Relaxed structures from a DFT study of an N dangling bond (backed by three Ga) near the interface of Al2O3 on GaN(0001)

They can include metastable forms and reference structures, such as a clean host or a free molecule. Learned potentials proposed many of the starting structures, and made any amorphous part.

A periodic cell (Al52Ga75H3N75O79, charge +3), relaxed in r2SCAN:
284
Lattice="11.4785 0 0 -0.4415 11.47 0 -0.3313 -0.3754 23.6772" pbc="T T T"
N 5.594 3.239 0.002
N 0.797 10.088 0.049
N 8.735 2.465 0.126
N 2.529 4.008 0.071
N 10.948 4.789 0.124
N 7.86 5.5 0.061
N 6.54 0.174 0.239
N 4.75 6.265 0.179
N 6.964 8.555 0.163
N 3.906 9.365 0.187
N 1.684 7.063 0.254
N 10.041 7.836 0.306
N 9.154 10.895 0.294
N 0.34 1.693 0.407
Ga 5.156 1.483 0.666
Ga 2.153 2.195 0.662
Ga 7.349 3.744 0.675
Ga 4.305 4.471 0.743
Ga 2.544 10.628 0.732
Ga 8.3 0.736 0.848
Ga 10.483 3.009 0.75
Ga 1.222 5.243 0.784
Ga 9.576 6.009 0.8
Ga 6.553 6.754 0.772
Ga 3.48 7.577 0.809
Ga 0.34 8.359 0.828
Ga 5.666 9.829 0.818
Ga 10.969 11.345 0.782
Ga 8.683 9.09 0.884
N 5.187 1.44 2.671
N 2.119 2.203 2.693
N 7.393 3.732 2.688
N 4.306 4.491 2.717
N 1.228 5.264 2.74
N 6.531 6.788 2.74
N 2.543 10.619 2.711
N 8.287 0.693 2.786
N 10.495 2.978 2.75
N 9.614 6.019 2.761
N 3.438 7.562 2.755
N 0.356 8.327 2.772
N 8.722 9.092 2.815
N 5.65 9.855 2.764
N 10.951 11.364 2.767
Ga 3.441 0.925 3.336
Ga 0.355 1.694 3.347
Ga 5.638 3.213 3.329
Ga 6.51 0.181 3.365
Ga 8.72 2.484 3.371
Ga 2.55 3.98 3.356
Ga 10.946 4.758 3.386
Ga 7.845 5.499 3.361
Ga 4.766 6.271 3.354
Ga 1.677 7.041 3.389
Ga 10.062 7.805 3.389
Ga 6.959 8.566 3.403
Ga 3.874 9.351 3.367
Ga 0.805 10.101 3.399
Ga 9.175 10.88 3.399
N 6.519 0.181 5.319
N 3.424 0.936 5.303
N 0.347 1.692 5.32
N 8.741 2.471 5.333
N 5.644 3.224 5.296
N 2.54 3.982 5.32
N 10.943 4.748 5.344
N 7.85 5.517 5.317
N 4.76 6.29 5.31
N 1.664 7.04 5.341
N 10.063 7.807 5.343
N 6.967 8.588 5.349
N 3.867 9.356 5.322
N 0.783 10.104 5.349
N 9.186 10.881 5.353
Ga 5.186 1.45 5.946
Ga 4.314 4.503 5.927
Ga 11.391 -0.082 5.997
Ga 8.287 0.682 5.963
Ga 2.102 2.202 5.977
Ga 10.51 2.965 5.985
Ga 7.404 3.742 5.955
Ga 1.225 5.262 5.993
Ga 9.609 6.027 5.972
Ga 6.528 6.797 5.953
Ga 3.429 7.567 5.952
Ga 0.343 8.319 5.992
Ga 8.744 9.09 5.978
Ga 5.632 9.869 5.958
Ga 2.543 10.628 5.975
N 8.302 0.665 7.916
N 5.18 1.445 7.892
N 2.101 2.196 7.934
N 10.525 2.947 7.944
N 7.423 3.734 7.903
N 4.319 4.508 7.867
N 9.614 6.017 7.918
N 6.548 6.81 7.894
N 3.432 7.569 7.897
N 0.353 8.309 7.942
N 8.772 9.088 7.927
N 5.638 9.877 7.904
N 2.536 10.625 7.92
N -0.068 -0.1 7.952
N 1.222 5.256 7.957
Ga 8.748 2.447 8.549
Ga 5.642 3.229 8.507
Ga 4.776 6.295 8.496
Ga 6.985 8.609 8.525
Ga 3.87 9.355 8.544
Ga 6.519 0.194 8.553
Ga 3.429 0.925 8.59
Ga 0.357 1.664 8.646
Ga 2.579 3.974 8.553
Ga 10.913 4.744 8.594
Ga 7.852 5.525 8.57
Ga 1.685 7.051 8.586
Ga 10.075 7.781 8.6
Ga 0.796 10.076 8.627
Ga 9.204 10.873 8.586
N 5.64 3.254 10.424
N 4.791 6.32 10.41
N 6.995 8.67 10.448
N 6.502 0.251 10.495
N 3.408 0.922 10.534
N 8.753 2.446 10.484
N 2.611 3.975 10.502
N 7.824 5.534 10.521
N 10.077 7.75 10.542
N 3.861 9.376 10.472
N 9.231 10.884 10.531
N 0.356 1.633 10.627
N 10.883 4.743 10.555
N 1.707 7.029 10.556
N 0.808 10.014 10.581
Ga 1.231 5.218 11.019
Ga 7.399 3.724 11.059
Ga 4.383 4.557 11.083
Ga 6.516 6.869 11.092
Ga 3.494 7.592 11.099
Ga 8.778 9.108 11.115
Ga 5.634 9.926 11.077
Ga 8.287 0.671 11.173
Ga 5.153 1.522 11.171
Ga 2.133 2.213 11.218
Ga 10.488 2.932 11.168
Ga 2.542 10.61 11.225
Ga 9.544 6.021 11.304
Ga 0.344 8.235 11.278
Ga -0.498 11.275 11.33
H 8.331 0.568 12.716
O 1.113 5.04 12.838
O 6.603 7.407 12.837
O 4.808 1.931 12.934
O 7.331 3.357 12.864
O 4.804 4.784 12.907
O 3.909 7.522 12.883
O 9.09 8.966 12.927
O 5.334 10.029 12.876
O 1.848 2.459 13.037
O 10.408 3.015 13.083
O 9.049 6.132 13.14
O -0.238 10.718 13.107
O 2.556 10.825 13.084
O 0.236 7.849 13.156
Al 8.159 7.678 13.691
Al 5.618 3.304 13.753
Al 0.525 3.607 13.807
Al 5.311 8.417 13.823
Al 8.736 2.921 13.902
Al 4.064 6.079 13.912
Al 0.865 6.389 13.954
Al 4.156 10.937 13.957
Al 10.583 9.2 14.103
Al 1.148 11.117 14.339
Al 2.857 2.387 14.522
O 8.678 1.322 14.713
O 2.466 6.193 14.745
O -0.256 5.235 14.838
Al 9.369 5.745 14.932
O 6.977 8.645 14.854
O 5.568 0.495 15.007
O 4.142 3.584 14.978
O 4.269 9.452 14.975
O 5.101 6.88 15.062
O 9.65 7.638 15.099
O 3.094 0.716 15.182
O 0.456 0.766 15.225
O 6.691 2.985 15.211
O 8.991 4.034 15.191
O 0.711 9.581 15.226
O 9.456 10.264 15.222
O 1.39 3.136 15.347
Al 10.175 0.52 15.382
Al 7.056 1.184 15.594
O 7.551 5.968 15.655
Al 7.971 9.664 15.947
Al 6.515 7.341 16.138
Al 7.467 4.245 16.282
Al 4.534 0.856 16.502
Al 2.473 6.528 16.485
Al -0.103 5.146 16.649
O 7.278 11.122 16.566
Al 0.645 2.025 16.653
Al 4.331 3.972 16.709
Al 4.102 9.193 16.668
O 10.327 1.55 16.808
O 0.762 6.65 16.797
O 2.648 8.234 16.846
Al 0.97 8.99 16.878
O 9.764 5.846 16.965
Al 9.607 7.626 17.038
O 7.966 8.295 17.088
O 6.169 1.469 17.206
O 3.812 2.373 17.258
O 5.911 4.542 17.338
O 3.202 5.214 17.405
O 5.346 8.077 17.359
O 10.747 8.918 17.437
O 0.11 3.645 17.519
O 4.003 10.78 17.474
O 8.497 3.851 17.774
Al 9.511 2.468 18.04
Al 7.141 0.378 18.087
O 1.534 1.422 18.137
O 1.545 9.83 18.459
Al 9.059 5.379 18.705
O 8.49 1.19 18.774
Al 3.262 2.309 18.934
O 9.681 7.22 19.013
Al 5.074 7.689 19.067
Al 10.281 9.344 19.108
Al 1.544 -0.033 19.189
Al 5.883 4.644 19.159
O 5.915 10.806 19.267
O -0.625 11.055 19.291
Al 0.314 3.494 19.384
O 2.15 3.682 19.397
Al 2.918 5.336 19.374
O 4.643 6.017 19.415
O 1.646 6.649 19.436
O 8.694 10.138 19.396
Al 4.104 10.662 19.372
O 10.556 2.229 19.479
O 10.688 4.97 19.486
O 3.749 8.822 19.455
O 3.399 0.606 19.609
Al 9.874 0.528 19.697
O 4.815 3.27 19.653
O 7.515 5.213 19.705
Al 1.936 8.453 19.651
Al -0.216 6.685 19.839
Al 7.119 9.697 19.88
O 6.498 8.103 19.952
O 0.098 8.521 20.091
O 1.593 -0.3 21.127
O 0.529 3.635 21.315
O 3.034 5.16 21.311
O 3.987 10.63 21.342
O 9.317 0.647 21.424
O 6.719 2.077 21.38
Al 5.225 2.946 21.503
O 2.031 8.632 21.482
O 3.42 2.291 21.572
O 8.945 3.863 21.591
O 5.796 4.765 21.558
Al 7.589 5.133 21.623
O 10.783 6.333 21.583
Al 3.164 0.46 21.654
O 8.014 6.916 21.744
O 7.241 9.762 21.657
Al 2.232 3.646 21.828
O 4.833 7.641 21.763
O 10.029 9.27 21.776
Al 0.471 9.592 21.757
Al 8.349 2.139 21.898
Al 10.598 4.525 21.893
Al 6.629 8.072 21.881
Al 4.475 5.899 21.981
Al 3.661 9.002 21.99
Al 9.62 7.536 22.147
Al 8.768 10.491 22.138
H 6.244 -0.227 22.893
H 1.349 6.719 22.91
N 3.095 0.51 23.656

A periodic cell (Al52Ga75H3N75O79, charge +1), relaxed in r2SCAN:
284
Lattice="11.4785 0 0 -0.4415 11.47 0 -0.3313 -0.3754 23.6772" pbc="T T T"
N 7.86 5.497 0.046
N 0.795 10.084 0.039
N 8.739 2.46 0.118
N 2.527 4.007 0.077
N 10.95 4.785 0.13
N 6.541 0.173 0.234
N 4.748 6.263 0.172
N 6.963 8.553 0.155
N 3.905 9.363 0.187
N 1.683 7.059 0.253
N 10.042 7.831 0.296
N 9.154 10.888 0.289
N 0.34 1.689 0.378
Ga 5.157 1.484 0.665
Ga 2.145 2.189 0.665
Ga 7.353 3.738 0.671
Ga 4.309 4.466 0.746
Ga 2.543 10.626 0.733
Ga 8.303 0.734 0.847
Ga 10.488 2.996 0.76
Ga 1.223 5.239 0.795
Ga 9.575 6.003 0.802
Ga 6.554 6.749 0.769
Ga 3.48 7.572 0.811
Ga 0.34 8.357 0.827
Ga 5.668 9.827 0.819
Ga 10.97 11.35 0.778
Ga 8.684 9.085 0.882
N 5.184 1.44 2.664
N 2.12 2.203 2.686
N 10.49 2.981 2.749
N 7.39 3.73 2.679
N 4.304 4.491 2.715
N 1.225 5.263 2.744
N 6.528 6.787 2.734
N 2.539 10.619 2.707
N 8.285 0.693 2.78
N 9.609 6.019 2.757
N 3.435 7.561 2.754
N 0.353 8.327 2.768
N 8.719 9.09 2.809
N 5.647 9.854 2.761
N 10.948 11.362 2.757
Ga 3.437 0.927 3.335
Ga 0.351 1.695 3.339
Ga 5.637 3.214 3.329
Ga 6.507 0.183 3.364
Ga 8.718 2.485 3.373
Ga 2.547 3.979 3.357
Ga 10.939 4.755 3.389
Ga 7.84 5.497 3.36
Ga 4.762 6.271 3.354
Ga 1.672 7.041 3.39
Ga 10.057 7.804 3.387
Ga 6.955 8.566 3.402
Ga 3.87 9.353 3.366
Ga 0.799 10.103 3.397
Ga 9.173 10.881 3.397
N 6.513 0.181 5.316
N 3.42 0.935 5.299
N 0.343 1.692 5.313
N 8.734 2.47 5.332
N 5.639 3.224 5.293
N 2.535 3.983 5.321
N 10.938 4.75 5.346
N 7.844 5.516 5.314
N 4.755 6.29 5.31
N 1.659 7.041 5.34
N 10.058 7.807 5.34
N 6.961 8.587 5.346
N 3.862 9.356 5.32
N 0.78 10.104 5.344
N 9.179 10.881 5.349
Ga 5.182 1.449 5.947
Ga 4.311 4.501 5.926
Ga 11.385 -0.083 5.991
Ga 8.282 0.681 5.964
Ga 2.097 2.201 5.972
Ga 10.505 2.962 5.979
Ga 7.4 3.739 5.955
Ga 1.22 5.261 5.991
Ga 9.605 6.025 5.969
Ga 6.525 6.796 5.952
Ga 3.426 7.567 5.951
Ga 0.338 8.319 5.988
Ga 8.739 9.09 5.975
Ga 5.628 9.87 5.958
Ga 2.539 10.628 5.972
N -0.078 -0.097 7.946
N 8.29 0.668 7.915
N 5.17 1.449 7.891
N 2.092 2.198 7.932
N 10.516 2.95 7.939
N 7.411 3.738 7.903
N 4.31 4.51 7.868
N 9.603 6.019 7.918
N 6.538 6.813 7.894
N 3.422 7.572 7.897
N 0.343 8.31 7.939
N 8.761 9.089 7.923
N 5.628 9.881 7.903
N 2.528 10.627 7.919
N 1.214 5.258 7.958
Ga 8.736 2.45 8.546
Ga 5.632 3.231 8.508
Ga 2.569 3.975 8.546
Ga 4.766 6.298 8.492
Ga 6.975 8.614 8.52
Ga 3.861 9.359 8.541
Ga 6.509 0.2 8.557
Ga 3.42 0.928 8.586
Ga 0.346 1.666 8.635
Ga 10.901 4.746 8.585
Ga 7.84 5.527 8.564
Ga 1.674 7.053 8.58
Ga 10.063 7.785 8.592
Ga 0.787 10.08 8.617
Ga 9.193 10.877 8.582
N 5.628 3.254 10.429
N 4.778 6.321 10.41
N 6.984 8.669 10.446
N 6.484 0.252 10.499
N 3.396 0.924 10.534
N 8.739 2.451 10.48
N 2.599 3.975 10.501
N 7.811 5.535 10.521
N 10.066 7.753 10.539
N 3.85 9.376 10.475
N 9.215 10.887 10.525
N 0.343 1.634 10.624
N 10.873 4.744 10.554
N 1.695 7.03 10.557
N 0.798 10.017 10.575
Ga 1.221 5.217 11.009
Ga 7.389 3.721 11.054
Ga 4.373 4.558 11.075
Ga 6.506 6.871 11.079
Ga 3.485 7.59 11.091
Ga 8.768 9.111 11.1
Ga 5.626 9.926 11.069
Ga 8.276 0.67 11.182
Ga 5.141 1.523 11.173
Ga 2.12 2.213 11.206
Ga 10.474 2.929 11.152
Ga 2.533 10.611 11.212
Ga 9.532 6.022 11.286
Ga 0.335 8.237 11.262
Ga -0.513 11.271 11.308
H 8.306 0.601 12.714
O 1.104 5.033 12.835
O 6.585 7.397 12.835
O 4.783 1.942 12.942
O 7.317 3.364 12.87
O 4.782 4.785 12.909
O 3.886 7.516 12.885
O 9.075 8.964 12.922
O 5.325 10.014 12.876
O 1.837 2.456 13.036
O 10.397 3.007 13.08
O 9.035 6.133 13.134
O -0.249 10.709 13.095
O 2.551 10.831 13.083
O 0.225 7.851 13.157
Al 5.607 3.311 13.748
Al 8.142 7.676 13.673
Al 0.514 3.596 13.797
Al 5.296 8.401 13.813
Al 8.727 2.909 13.891
Al 4.038 6.075 13.915
Al 0.845 6.382 13.943
Al 4.154 10.918 13.949
Al 10.569 9.2 14.081
Al 1.134 11.129 14.312
Al 2.855 2.394 14.513
O 8.663 1.331 14.742
O -0.278 5.231 14.829
O 2.439 6.198 14.753
Al 9.348 5.741 14.919
O 6.966 8.634 14.852
O 5.551 0.482 15.009
O 4.127 3.598 14.985
O 4.252 9.437 14.973
O 5.085 6.87 15.06
O 9.648 7.632 15.097
O 3.07 0.73 15.195
O 0.433 0.777 15.188
O 6.663 2.982 15.22
O 8.978 4.026 15.183
O 0.709 9.608 15.226
O 9.445 10.253 15.217
O 1.376 3.139 15.35
Al 10.156 0.51 15.373
Al 7.037 1.18 15.594
O 7.532 5.954 15.647
Al 7.962 9.651 15.944
Al 6.504 7.329 16.128
Al 7.461 4.232 16.284
Al 4.516 0.848 16.5
Al 2.437 6.508 16.498
Al 0.637 1.993 16.639
Al -0.143 5.097 16.639
O 7.262 11.105 16.563
Al 4.338 3.97 16.716
Al 4.08 9.174 16.665
O 10.331 1.48 16.83
O 2.607 8.226 16.843
O 0.747 6.558 16.857
Al 0.973 9.066 16.884
O 9.737 5.837 16.956
Al 9.615 7.62 17.026
O 7.967 8.28 17.081
O 6.157 1.454 17.209
O 3.814 2.372 17.267
O 5.917 4.534 17.355
O 3.218 5.217 17.407
O 5.333 8.066 17.352
O 10.758 8.914 17.433
O 0.034 3.587 17.506
O 3.987 10.766 17.465
O 8.502 3.833 17.769
Al 9.546 2.465 18.03
Al 7.147 0.375 18.084
O 1.524 1.401 18.119
O 1.551 9.848 18.465
Al 9.057 5.371 18.696
O 8.496 1.193 18.762
Al 3.284 2.317 18.951
O 9.688 7.227 19.003
Al 5.071 7.684 19.064
Al 10.271 9.322 19.113
Al 1.536 -0.025 19.201
Al 5.886 4.64 19.182
O 5.91 10.803 19.26
O -0.63 11.036 19.303
Al 0.31 3.487 19.385
O 2.139 3.681 19.358
O 10.7 4.972 19.446
Al 2.923 5.327 19.374
O 4.645 6.015 19.416
O 1.663 6.646 19.449
O 3.746 8.819 19.434
O 8.682 10.129 19.365
Al 4.097 10.659 19.366
O 10.563 2.215 19.494
O 3.4 0.608 19.603
Al 9.868 0.518 19.689
O 4.808 3.272 19.662
O 7.526 5.211 19.703
Al 1.939 8.45 19.65
Al -0.205 6.675 19.823
O 6.496 8.101 19.943
Al 7.114 9.694 19.874
O 0.106 8.511 20.081
O 1.594 -0.299 21.124
O 0.536 3.649 21.305
O 3.041 5.144 21.304
O 3.982 10.624 21.332
O 9.307 0.633 21.411
O 6.73 2.089 21.355
Al 5.234 2.942 21.535
O 5.801 4.77 21.541
O 2.035 8.638 21.476
O 3.408 2.289 21.56
O 8.957 3.861 21.585
Al 7.597 5.13 21.638
O 10.779 6.321 21.565
O 7.243 9.758 21.646
Al 3.163 0.458 21.666
O 8.017 6.918 21.732
O 4.83 7.641 21.751
O 10.026 9.265 21.753
Al 0.473 9.593 21.761
Al 8.351 2.134 21.899
Al 2.231 3.644 21.854
Al 10.604 4.519 21.918
Al 6.63 8.069 21.885
Al 4.476 5.896 21.982
Al 3.662 9.002 22.002
Al 9.624 7.529 22.143
Al 8.768 10.486 22.141
H 6.247 -0.232 22.889
H 1.348 6.71 22.909
N 3.095 0.508 23.65
N 5.26 2.865 23.658

A periodic cell (Al52Ga75H3N75O79, net moment 1 μB), relaxed in HSE06:
284
Lattice="11.4785 0 0 -0.4415 11.47 0 -0.3313 -0.3754 23.6772" pbc="T T T"
N 7.859 5.501 0.044
N 0.794 10.085 0.037
N 8.736 2.46 0.114
N 2.526 4.01 0.075
N 10.951 4.792 0.124
N 6.541 0.174 0.236
N 4.746 6.27 0.17
N 6.959 8.557 0.153
N 3.902 9.367 0.187
N 1.683 7.061 0.256
N 10.043 7.836 0.29
N 9.152 10.889 0.279
N 0.338 1.693 0.398
Ga 5.163 1.485 0.673
Ga 2.183 2.203 0.697
Ga 7.349 3.742 0.674
Ga 2.543 10.63 0.742
Ga 10.454 3.031 0.776
Ga 4.311 4.475 0.75
Ga 1.223 5.242 0.802
Ga 9.573 6.01 0.802
Ga 6.553 6.753 0.771
Ga 3.479 7.576 0.819
Ga 0.341 8.354 0.834
Ga 5.666 9.83 0.827
Ga 10.959 11.312 0.803
Ga 8.302 0.733 0.853
Ga 8.68 9.084 0.882
N 5.185 1.444 2.664
N 2.119 2.207 2.68
N 10.493 2.982 2.734
N 7.393 3.732 2.675
N 4.305 4.494 2.713
N 1.226 5.265 2.744
N 6.529 6.79 2.732
N 2.539 10.624 2.708
N 8.288 0.694 2.779
N 9.611 6.02 2.753
N 3.436 7.566 2.756
N 0.353 8.331 2.769
N 8.72 9.093 2.806
N 5.647 9.857 2.763
N 10.95 11.367 2.752
Ga 3.434 0.936 3.345
Ga 5.637 3.219 3.332
Ga 6.507 0.187 3.368
Ga 0.352 1.699 3.352
Ga 8.72 2.487 3.375
Ga 2.548 3.982 3.364
Ga 10.94 4.758 3.392
Ga 7.839 5.502 3.36
Ga 4.762 6.276 3.358
Ga 1.672 7.046 3.394
Ga 10.056 7.807 3.39
Ga 6.954 8.57 3.405
Ga 3.868 9.359 3.372
Ga 0.798 10.11 3.406
Ga 9.174 10.884 3.404
N 6.517 0.183 5.317
N 3.424 0.936 5.304
N 0.346 1.693 5.314
N 8.737 2.471 5.33
N 5.641 3.225 5.293
N 2.539 3.985 5.322
N 10.942 4.751 5.344
N 7.847 5.517 5.312
N 4.758 6.291 5.312
N 1.663 7.042 5.342
N 10.062 7.808 5.34
N 6.965 8.588 5.347
N 3.865 9.357 5.323
N 0.784 10.105 5.348
N 9.182 10.881 5.349
Ga 5.186 1.449 5.949
Ga 4.314 4.5 5.927
Ga 11.39 -0.083 5.991
Ga 8.287 0.682 5.964
Ga 2.102 2.201 5.973
Ga 10.508 2.963 5.977
Ga 7.404 3.739 5.952
Ga 1.224 5.261 5.99
Ga 9.609 6.025 5.967
Ga 6.529 6.795 5.95
Ga 3.431 7.567 5.952
Ga 0.344 8.32 5.988
Ga 8.744 9.091 5.975
Ga 5.633 9.87 5.958
Ga 2.545 10.629 5.976
N -0.074 -0.095 7.948
N 8.293 0.67 7.916
N 5.174 1.451 7.895
N 2.096 2.2 7.934
N 10.519 2.952 7.939
N 7.412 3.741 7.901
N 4.312 4.512 7.87
N 9.607 6.021 7.916
N 6.54 6.814 7.894
N 3.426 7.574 7.901
N 0.347 8.312 7.941
N 8.764 9.091 7.924
N 5.632 9.882 7.905
N 2.533 10.629 7.924
N 1.216 5.26 7.96
Ga 8.737 2.455 8.538
Ga 5.633 3.235 8.503
Ga 2.57 3.979 8.542
Ga 4.768 6.3 8.489
Ga 6.977 8.617 8.514
Ga 3.863 9.364 8.539
Ga 6.511 0.203 8.553
Ga 3.422 0.932 8.582
Ga 0.348 1.67 8.628
Ga 10.904 4.748 8.578
Ga 7.842 5.529 8.557
Ga 1.677 7.056 8.575
Ga 10.065 7.788 8.584
Ga 0.79 10.084 8.612
Ga 9.194 10.88 8.576
N 5.631 3.258 10.428
N 4.783 6.321 10.411
N 6.989 8.67 10.445
N 6.487 0.251 10.5
N 3.398 0.929 10.537
N 8.74 2.459 10.474
N 2.599 3.978 10.503
N 7.814 5.535 10.518
N 10.07 7.755 10.537
N 3.853 9.378 10.478
N 9.219 10.888 10.523
N 0.345 1.638 10.625
N 10.875 4.746 10.552
N 1.698 7.03 10.559
N 0.803 10.019 10.577
Ga 7.391 3.721 11.048
Ga 1.223 5.218 11.004
Ga 10.474 2.932 11.141
Ga 4.376 4.558 11.07
Ga 6.513 6.873 11.068
Ga 3.491 7.589 11.082
Ga 8.774 9.111 11.089
Ga 5.631 9.925 11.059
Ga 8.282 0.675 11.165
Ga 5.148 1.524 11.163
Ga 2.122 2.217 11.202
Ga 2.539 10.616 11.207
Ga 9.534 6.023 11.27
Ga 0.34 8.237 11.251
Ga -0.509 11.272 11.294
H 8.322 0.639 12.705
O 1.093 5.034 12.835
O 6.591 7.394 12.83
O 4.801 1.937 12.936
O 7.315 3.376 12.871
O 4.761 4.776 12.919
O 3.889 7.511 12.882
O 9.081 8.965 12.918
O 5.332 9.999 12.874
O 1.839 2.464 13.042
O 10.393 3.008 13.078
O 9.036 6.14 13.132
O -0.241 10.71 13.091
O 2.559 10.839 13.093
O 0.229 7.854 13.161
Al 5.601 3.306 13.743
Al 8.148 7.678 13.66
Al 0.509 3.593 13.787
Al 5.301 8.388 13.802
Al 8.721 2.907 13.884
Al 4.034 6.077 13.912
Al 0.837 6.38 13.939
Al 4.167 10.895 13.939
Al 10.575 9.207 14.065
Al 1.132 11.137 14.307
Al 2.837 2.4 14.528
O 8.657 1.335 14.749
O -0.29 5.237 14.827
O 2.433 6.201 14.753
O 6.972 8.625 14.848
Al 9.337 5.743 14.912
O 5.533 0.472 15.009
O 4.121 3.584 15
O 4.257 9.424 14.972
O 5.088 6.868 15.054
O 9.642 7.628 15.102
O 3.045 0.748 15.219
O 0.421 0.783 15.176
O 6.656 2.979 15.221
O 8.97 4.026 15.177
O 0.71 9.625 15.232
O 9.448 10.251 15.21
Al 10.148 0.507 15.366
O 1.352 3.145 15.355
Al 7.025 1.175 15.584
O 7.527 5.947 15.662
Al 7.97 9.641 15.932
Al 6.504 7.329 16.119
Al 7.463 4.225 16.287
Al 4.503 0.841 16.497
Al 2.425 6.492 16.502
O 7.262 11.095 16.546
Al 0.627 1.977 16.636
Al -0.159 5.071 16.629
Al 4.345 3.957 16.727
Al 4.071 9.16 16.66
O 10.332 1.451 16.834
O 2.589 8.217 16.839
O 0.75 6.504 16.885
Al 0.973 9.088 16.886
O 9.731 5.828 16.957
Al 9.615 7.611 17.021
O 7.969 8.281 17.078
O 6.153 1.433 17.199
O 3.819 2.364 17.288
O 5.328 8.056 17.349
O 5.921 4.516 17.37
O 3.231 5.214 17.41
O 10.765 8.9 17.436
O -0.005 3.562 17.508
O 3.978 10.754 17.459
O 8.507 3.823 17.769
Al 9.563 2.462 18.023
Al 7.153 0.361 18.067
O 1.507 1.397 18.123
O 1.547 9.851 18.47
O 8.5 1.183 18.747
Al 9.06 5.36 18.695
Al 3.296 2.323 18.973
O 9.692 7.218 18.998
Al 5.067 7.684 19.064
Al 10.272 9.314 19.115
Al 1.53 -0.023 19.205
Al 5.888 4.641 19.196
O 5.908 10.797 19.246
O -0.634 11.028 19.312
Al 0.307 3.476 19.385
O 2.133 3.681 19.352
O 10.703 4.964 19.447
Al 2.927 5.324 19.373
O 4.646 6.017 19.416
O 3.74 8.817 19.423
O 8.682 10.121 19.368
Al 4.09 10.655 19.356
O 10.558 2.206 19.501
O 1.668 6.646 19.457
O 3.394 0.605 19.599
Al 9.861 0.512 19.686
O 4.803 3.281 19.675
O 7.532 5.204 19.706
Al 1.936 8.45 19.65
Al -0.204 6.669 19.815
O 6.487 8.105 19.944
Al 7.111 9.693 19.872
O 0.106 8.504 20.08
O 1.588 -0.293 21.128
O 0.536 3.644 21.306
O 3.047 5.138 21.301
O 3.975 10.622 21.322
O 9.303 0.633 21.41
O 6.73 2.107 21.353
O 3.401 2.286 21.55
O 5.802 4.78 21.536
O 2.033 8.647 21.47
Al 5.235 2.951 21.556
O 8.96 3.862 21.589
O 10.773 6.321 21.556
O 7.241 9.758 21.641
Al 3.161 0.456 21.669
Al 7.599 5.132 21.651
O 8.014 6.923 21.729
O 4.824 7.645 21.747
O 10.027 9.265 21.746
Al 0.474 9.595 21.763
Al 8.344 2.139 21.904
Al 2.232 3.646 21.859
Al 10.604 4.523 21.916
Al 6.626 8.071 21.891
Al 4.475 5.899 21.985
Al 3.657 9.006 22.007
Al 9.623 7.529 22.141
Al 8.765 10.482 22.137
H 6.247 -0.234 22.895
H 1.348 6.714 22.915
N 3.096 0.512 23.649
N 5.255 2.869 23.655
